Relaxed structures: F-43m BAs(111)B on Fm-3m HgF2(111)

4 cells of BAs(111)B on 3 of HgF2(111), with [1-10] along [1-21]; the film is strained by +0.4% and +0.4% in the plane and +0.0% along its normal. The learned potential PET-MAD placed the film on the substrate, for up to three pairs of terminations. DFT then relaxed up to 6 Å on each side of the interface, with the rest of the substrate held and the rest of the film rigid, and the same atoms of each slab alone.

The interface (32 As, 32 B, 42 F and 21 Hg atoms), relaxed in r2SCAN+rVV10:
127
Lattice="0 6.7851 0 -5.8761 -3.3925 0 0 0 57.6" pbc="T T F"
F -1.961 -1.123 7.078
F -3.92 2.269 7.078
F -0.002 2.269 7.078
Hg -3.92 0.006 7.836
Hg -0.002 0.006 7.836
Hg -1.961 3.399 7.836
F -3.92 -2.257 8.637
F -1.961 1.136 8.637
F -0.003 4.528 8.637
F -3.921 0 10.276
F -0.003 0 10.276
F -1.962 3.393 10.276
Hg -1.959 1.13 11.046
Hg -3.918 4.522 11.046
Hg 0 4.522 11.046
F -1.959 -1.131 11.849
F -3.917 2.262 11.849
F 0 2.262 11.849
F -3.917 -2.262 13.449
F -1.959 1.131 13.449
F 0 4.523 13.449
Hg -1.959 -1.131 14.248
Hg -3.917 2.262 14.248
Hg 0 2.262 14.248
F -3.917 0 15.048
F 0 0 15.048
F -1.959 3.393 15.048
F -1.959 -1.131 16.647
F -3.917 2.262 16.647
F 0 2.262 16.647
Hg -3.917 0 17.447
Hg 0 0 17.447
Hg -1.959 3.393 17.447
F -3.917 -2.262 18.246
F -1.959 1.131 18.246
F 0 4.523 18.246
F -3.917 0 19.846
F 0 0 19.846
F -1.959 3.393 19.846
Hg -3.917 -2.262 20.645
Hg -1.959 1.131 20.645
Hg 0 4.523 20.645
F -1.959 -1.131 21.445
F -3.917 2.262 21.445
F 0 2.262 21.445
F -3.94 -2.245 23.018
F -5.81 1.019 22.997
F -1.999 1.117 23.068
Hg -0.016 2.179 23.769
Hg -1.883 5.631 23.756
Hg -3.915 2.243 23.898
F -2.102 3.53 24.621
F -3.792 -0.031 24.698
F -5.858 3.011 24.733
F -0.15 2.029 25.912
F -3.028 1.75 26.637
Hg -3.894 -0.609 26.835
Hg -1.732 3.352 27.057
F -1.2 -0.487 27.624
B -0.682 5.086 27.66
F -5.286 1.634 28.006
Hg -4.05 4.401 28.735
F -1.049 1.879 29.634
F -3.865 0.287 29.686
As -1.077 5.282 31.046
As -4.011 3.608 31.206
As -3.977 0.194 31.437
As -1.04 1.878 31.398
B -2.968 -1.527 31.948
B -0.09 0.13 31.918
B -3.02 1.926 31.942
B -0.107 3.642 31.921
As -3.014 -1.499 34.015
As -0.08 0.193 34
As -3.011 1.906 34.032
As -0.075 3.588 34.016
B -4.973 -1.506 34.706
B -2.033 0.195 34.703
B -4.977 1.896 34.699
B -2.032 3.599 34.706
As -4.973 -1.498 36.771
As -2.035 0.198 36.771
As -4.973 1.894 36.771
As -2.035 3.59 36.771
B -3.993 0.198 37.459
B -1.055 1.894 37.459
B -3.993 3.59 37.459
B -1.055 5.287 37.459
As -3.994 0.198 39.532
As -1.056 1.894 39.532
As -3.994 3.59 39.532
As -1.056 5.287 39.532
B -3.014 -1.498 40.22
B -0.076 0.198 40.22
B -3.014 1.894 40.22
B -0.076 3.591 40.22
As -3.014 -1.498 42.292
As -0.076 0.198 42.292
As -3.014 1.894 42.292
As -0.076 3.59 42.292
B -4.973 -1.498 42.98
B -2.035 0.198 42.98
B -4.973 1.894 42.98
B -2.035 3.591 42.98
As -4.973 -1.498 45.053
As -2.035 0.198 45.053
As -4.973 1.894 45.053
As -2.035 3.59 45.053
B -3.993 0.198 45.741
B -1.055 1.894 45.741
B -3.993 3.59 45.741
B -1.055 5.287 45.741
As -3.997 0.195 47.799
As -1.052 1.895 47.799
As -3.997 3.595 47.799
As -1.057 5.288 47.812
B -3.015 1.894 48.446
B -3.024 -1.499 48.502
B -0.073 0.205 48.501
B -0.074 3.584 48.501
As -3.02 1.895 50.59
As -3.152 -1.497 50.651
As -0.017 0.308 50.651
As -0.018 3.482 50.652
B -2.002 0.13 50.791
B -5.057 1.895 50.788
B -2.001 3.661 50.789

The strained slab of F-43m BAs(111)B alone (32 As and 32 B atoms), relaxed in r2SCAN+rVV10:
64
Lattice="0 6.7851 0 -5.8761 -3.3925 0 0 0 33.6" pbc="T T F"
B -0.046 0.064 6.654
As -3.963 0.063 7.121
As -1.01 1.733 7.386
As -3.994 3.456 7.385
As -1.01 5.178 7.386
B -3.034 -1.546 8.021
B -5.821 0.064 8.022
B -3.035 1.672 8.021
B -0.046 0.064 8.374
As -2.984 -1.632 10.127
As -2.984 1.759 10.127
As -0.045 3.455 10.128
As -0.046 0.063 10.319
B -2.005 3.456 10.834
B -4.93 -1.611 10.867
B -2.03 0.063 10.867
B -4.93 1.737 10.867
As -4.943 -1.633 12.93
As -2.005 0.063 12.93
As -4.943 1.76 12.93
As -2.005 3.456 12.93
B -3.963 0.064 13.618
B -1.025 1.76 13.618
B -3.963 3.456 13.618
B -1.025 5.152 13.618
As -3.964 0.063 15.691
As -1.026 1.76 15.691
As -3.964 3.456 15.691
As -1.026 5.152 15.691
B -2.984 -1.633 16.379
B -0.046 0.064 16.379
B -2.984 1.76 16.379
B -0.046 3.456 16.379
As -2.984 -1.633 18.451
As -0.046 0.063 18.451
As -2.984 1.76 18.451
As -0.046 3.456 18.451
B -4.943 -1.633 19.139
B -2.005 0.064 19.139
B -4.943 1.76 19.139
B -2.005 3.456 19.139
As -4.943 -1.633 21.212
As -2.005 0.063 21.212
As -4.943 1.76 21.212
As -2.005 3.456 21.212
B -3.963 0.064 21.9
B -1.025 1.76 21.9
B -3.963 3.456 21.9
B -1.025 5.152 21.9
As -3.967 0.061 23.958
As -1.022 1.761 23.958
As -3.967 3.46 23.958
As -1.027 5.154 23.971
B -2.985 1.759 24.604
B -2.994 -1.633 24.661
B -0.043 0.07 24.66
B -0.044 3.45 24.66
As -2.99 1.761 26.749
As -5.862 -3.219 26.81
As -3.122 -1.632 26.81
As -5.864 -0.045 26.811
B -1.971 -0.005 26.95
B -5.027 1.76 26.947
B -1.97 3.527 26.948
